Relaxed crystal structures

Ba2CuF6 (Cmce), relaxed in r2SCAN:
{"group": "Cmce", "cell": {"a": 15.788, "b": 5.831, "c": 5.926}, "sites": [["Cu", "4a", 0, 0, 0], ["Ba", "8d", 0.3499, 0, 0], ["F", "8d", 0.1188, 0, 0], ["F", "8f", 0, 0.2847, 0.168], ["F", "8e", 0.25, 0.2481, 0.25]]}

Ba2CuF6 (Cmce), relaxed in PBEsol:
{"group": "Cmce", "cell": {"a": 15.682, "b": 5.794, "c": 5.895}, "sites": [["Cu", "4a", 0, 0, 0], ["Ba", "8d", 0.3495, 0, 0], ["F", "8d", 0.1197, 0, 0], ["F", "8f", 0, 0.2889, 0.1654], ["F", "8e", 0.25, 0.2478, 0.25]]}

Sr2CuF6 (Cmce), relaxed in r2SCAN:
{"group": "Cmce", "cell": {"a": 16.401, "b": 5.72, "c": 5.716}, "sites": [["Cu", "4a", 0, 0, 0], ["Sr", "8d", 0.3384, 0, 0], ["F", "16g", 0.0805, 0.1667, 0.1671], ["F", "8e", 0.25, 0.2564, 0.25]]}

Rb2CuF4 (Cmce), relaxed in r2SCAN:
{"group": "Cmce", "cell": {"a": 13.287, "b": 5.995, "c": 5.995}, "sites": [["Cu", "4a", 0, 0, 0], ["Rb", "8d", 0.3572, 0, 0], ["F", "8d", 0.1457, 0, 0], ["F", "8f", 0, 0.2247, 0.2248]]}

Rb7CuF9 (P4/mmm), relaxed in r2SCAN:
{"group": "P4/mmm", "cell": {"a": 4.064, "c": 20.781}, "sites": [["Rb", "1a", 0, 0, 0], ["Rb", "2g", 0, 0, 0.2693], ["Rb", "2h", 0.5, 0.5, 0.1344], ["Rb", "2h", 0.5, 0.5, 0.4049], ["Cu", "1b", 0, 0, 0.5], ["F", "1c", 0.5, 0.5, 0], ["F", "2e", 0, 0.5, 0.5], ["F", "2g", 0, 0, 0.1349], ["F", "2g", 0, 0, 0.4053], ["F", "2h", 0.5, 0.5, 0.2682]]}

Sr5CuF12 (C2/m), relaxed in r2SCAN:
{"group": "C2/m", "cell": {"a": 5.822, "b": 5.765, "c": 16.84, "beta": 94}, "sites": [["Cu", "2a", 0, 0, 0], ["Sr", "4i", 0.4261, 0, 0.1556], ["Sr", "4i", 0.9651, 0, 0.3277], ["Sr", "2d", 0, 0.5, 0.5], ["F", "8j", 0.1273, 0.225, 0.0719], ["F", "8j", 0.197, 0.2515, 0.2416], ["F", "8j", 0.2327, 0.25, 0.4139]]}

Na7CuF9 (R3m), relaxed in r2SCAN:
{"group": "R3m", "cell": {"a": 3.362, "c": 64.793}, "sites": [["Cu", "3a", 0, 0, 0], ["Na", "3a", 0, 0, 0.3801], ["Na", "3a", 0, 0, 0.0868], ["Na", "3a", 0, 0, 0.7933], ["Na", "3a", 0, 0, 0.4998], ["Na", "3a", 0, 0, 0.2063], ["Na", "3a", 0, 0, 0.9128], ["Na", "3a", 0, 0, 0.6194], ["F", "3a", 0, 0, 0.3336], ["F", "3a", 0, 0, 0.0288], ["F", "3a", 0, 0, 0.7335], ["F", "3a", 0, 0, 0.4401], ["F", "3a", 0, 0, 0.1466], ["F", "3a", 0, 0, 0.8531], ["F", "3a", 0, 0, 0.5596], ["F", "3a", 0, 0, 0.2661], ["F", "3a", 0, 0, 0.9712]]}

Rb7CuF9 (C2/m), relaxed in r2SCAN:
{"group": "C2/m", "cell": {"a": 6.971, "b": 3.925, "c": 26.151, "beta": 93.6}, "sites": [["Cu", "2a", 0, 0, 0], ["F", "2b", 0, 0.5, 0], ["F", "4i", 0.0831, 0, 0.0676], ["Rb", "4i", 0.4258, 0, 0.1248], ["F", "4i", 0.7713, 0, 0.1873], ["Rb", "4i", 0.1171, 0, 0.2499], ["F", "4i", 0.4629, 0, 0.3124], ["Rb", "4i", 0.8086, 0, 0.3749], ["F", "4i", 0.1543, 0, 0.4375], ["Rb", "2d", 0, 0.5, 0.5]]}

Cs2Rb5CuF9 (C2/m), relaxed in r2SCAN:
{"group": "C2/m", "cell": {"a": 7.12, "b": 3.955, "c": 26.743, "beta": 93.85}, "sites": [["Cu", "2a", 0, 0, 0], ["F", "2b", 0, 0.5, 0], ["F", "4i", 0.0839, 0, 0.0659], ["Cs", "4i", 0.426, 0, 0.1305], ["F", "4i", 0.7722, 0, 0.1992], ["Rb", "4i", 0.1174, 0, 0.2594], ["F", "4i", 0.4631, 0, 0.3196], ["Rb", "4i", 0.8087, 0, 0.3797], ["F", "4i", 0.1544, 0, 0.4399], ["Rb", "2d", 0, 0.5, 0.5]]}

Tl7CuF9 (C2/m), relaxed in r2SCAN:
{"group": "C2/m", "cell": {"a": 6.859, "b": 3.869, "c": 26.055, "beta": 93.07}, "sites": [["Cu", "2a", 0, 0, 0], ["F", "2b", 0, 0.5, 0], ["F", "4i", 0.101, 0, 0.0668], ["Tl", "4i", 0.4424, 0, 0.1262], ["F", "4i", 0.783, 0, 0.1887], ["Tl", "4i", 0.127, 0, 0.251], ["F", "4i", 0.4699, 0, 0.3132], ["Tl", "4i", 0.8134, 0, 0.3755], ["F", "4i", 0.1566, 0, 0.4377], ["Tl", "2d", 0, 0.5, 0.5]]}

Na6CuF8 (P-6m2), relaxed in r2SCAN:
{"group": "P-6m2", "cell": {"a": 3.366, "c": 19.139}, "sites": [["Cu", "1a", 0, 0, 0], ["F", "1c", "1/3", "2/3", 0], ["F", "2g", 0, 0, 0.0973], ["Na", "2h", "1/3", "2/3", 0.1585], ["F", "2i", "2/3", "1/3", 0.2262], ["Na", "2g", 0, 0, 0.2936], ["F", "2h", "1/3", "2/3", 0.361], ["Na", "2i", "2/3", "1/3", 0.4286], ["F", "1b", 0, 0, 0.5]]}

Pb5CuF12 (C2/m), relaxed in r2SCAN:
{"group": "C2/m", "cell": {"a": 5.942, "b": 5.888, "c": 17.152, "beta": 93.9}, "sites": [["Cu", "2a", 0, 0, 0], ["Pb", "4i", 0.4246, 0, 0.1536], ["Pb", "4i", 0.9658, 0, 0.3268], ["Pb", "2d", 0, 0.5, 0.5], ["F", "8j", 0.1258, 0.2208, 0.07], ["F", "8j", 0.2012, 0.2498, 0.2403], ["F", "8j", 0.2334, 0.2504, 0.4134]]}

Pb5CuF12 (Amm2), relaxed in r2SCAN:
{"group": "Amm2", "cell": {"a": 16.381, "b": 5.865, "c": 5.9}, "sites": [["Cu", "2a", 0, 0, 0.045], ["F", "4d", 0, 0.232, 0.3223], ["F", "4c", 0.1134, 0, 0.061], ["Pb", "4c", 0.1369, 0, 0.4742], ["F", "8f", 0.2283, 0.245, 0.283], ["Pb", "4c", 0.3179, 0, 0.0201], ["F", "8f", 0.409, 0.2513, 0.2706], ["Pb", "2b", 0.5, 0, 0.5209]]}

Pb5CuF12 (Cmm2), relaxed in r2SCAN:
{"group": "Cmm2", "cell": {"a": 5.927, "b": 17.595, "c": 5.94}, "sites": [["Cu", "2a", 0, 0, 0.22], ["Pb", "4e", 0, 0.3371, 0.0215], ["Pb", "4e", 0, 0.169, 0.537], ["Pb", "2b", 0, 0.5, 0.5599], ["F", "8f", 0.2223, 0.0758, 0.2548], ["F", "8f", 0.268, 0.0893, 0.7567], ["F", "4c", 0.25, 0.25, 0.2889], ["F", "4c", 0.25, 0.25, 0.792]]}

Sr5CuF12 (Amm2), relaxed in r2SCAN:
{"group": "Amm2", "cell": {"a": 16.038, "b": 5.783, "c": 5.761}, "sites": [["Cu", "2a", 0, 0, 0.045], ["F", "4d", 0, 0.2263, 0.3271], ["F", "4c", 0.1152, 0, 0.0426], ["Sr", "4c", 0.1415, 0, 0.507], ["F", "8f", 0.2299, 0.2538, 0.2675], ["Sr", "4c", 0.3188, 0, 0.0192], ["F", "8f", 0.4095, 0.2499, 0.2698], ["Sr", "2b", 0.5, 0, 0.5199]]}

Sr5CuF12 (Cmm2), relaxed in r2SCAN:
{"group": "Cmm2", "cell": {"a": 5.776, "b": 17.401, "c": 5.799}, "sites": [["Cu", "2a", 0, 0, 0.22], ["Sr", "4e", 0, 0.3354, 0.024], ["Sr", "4e", 0, 0.169, 0.5425], ["Sr", "2b", 0, 0.5, 0.5619], ["F", "8f", 0.2314, 0.0759, 0.2675], ["F", "8f", 0.2609, 0.0899, 0.7611], ["F", "4c", 0.25, 0.25, 0.2835], ["F", "4c", 0.25, 0.25, 0.7883]]}
